Relaxed crystal structures

Ni13Ga3Ge6 (P3121), relaxed in r2SCAN:
{"group": "P3_121", "cell": {"a": 7.816, "c": 14.949}, "sites": [["Ni", "3a", 0.0063, 0, "1/3"], ["Ni", "3a", 0.4933, 0, "1/3"], ["Ni", "3b", 0.9984, 0, "5/6"], ["Ni", "6c", 0.0033, 0.4963, 0.8341], ["Ni", "6c", 0.0029, 0.5051, 0.3311], ["Ni", "6c", 0.1596, 0.8188, 0.24], ["Ni", "6c", 0.1659, 0.3403, 0.2493], ["Ni", "6c", 0.3219, 0.6638, 0.0869], ["Ga", "3b", 0.4892, 0, "5/6"], ["Ga", "6c", 0.1142, 0.8071, 0.7468], ["Ge", "6c", 0.1161, 0.3081, 0.4104], ["Ge", "6c", 0.1669, 0.8334, 0.4139], ["Ge", "6c", 0.3081, 0.6163, 0.9222]]}

TaNiGe (Pnma), relaxed in r2SCAN:
{"group": "Pnma", "cell": {"a": 6.26, "b": 3.746, "c": 7.15}, "sites": [["Ta", "4c", 0.0146, 0.25, 0.1763], ["Ni", "4c", 0.1636, 0.25, 0.5738], ["Ge", "4c", 0.2857, 0.25, 0.8866]]}

TaNiGe (Pnma), relaxed in PBEsol:
{"group": "Pnma", "cell": {"a": 6.22, "b": 3.746, "c": 7.119}, "sites": [["Ta", "4c", 0.0147, 0.25, 0.1778], ["Ni", "4c", 0.1644, 0.25, 0.5734], ["Ge", "4c", 0.2849, 0.25, 0.8871]]}

PrNiGe (Pnma), relaxed in r2SCAN:
{"group": "Pnma", "cell": {"a": 7.345, "b": 4.362, "c": 7.262}, "sites": [["Pr", "4c", 0.0151, 0.25, 0.2013], ["Ni", "4c", 0.3154, 0.25, 0.919], ["Ge", "4c", 0.1908, 0.25, 0.5907]]}

LiNi2Ge (Fm-3m), relaxed in r2SCAN:
{"group": "Fm-3m", "cell": {"a": 5.617}, "sites": [["Li", "4a", 0, 0, 0], ["Ni", "8c", 0.25, 0.25, 0.25], ["Ge", "4b", 0.5, 0.5, 0.5]]}

PrNiGe (I41md), relaxed in r2SCAN:
{"group": "I4_1md", "cell": {"a": 4.176, "c": 14.102}, "sites": [["Pr", "4a", 0, 0, 0], ["Ni", "4a", 0, 0, 0.4108], ["Ge", "4a", 0, 0, 0.5804]]}
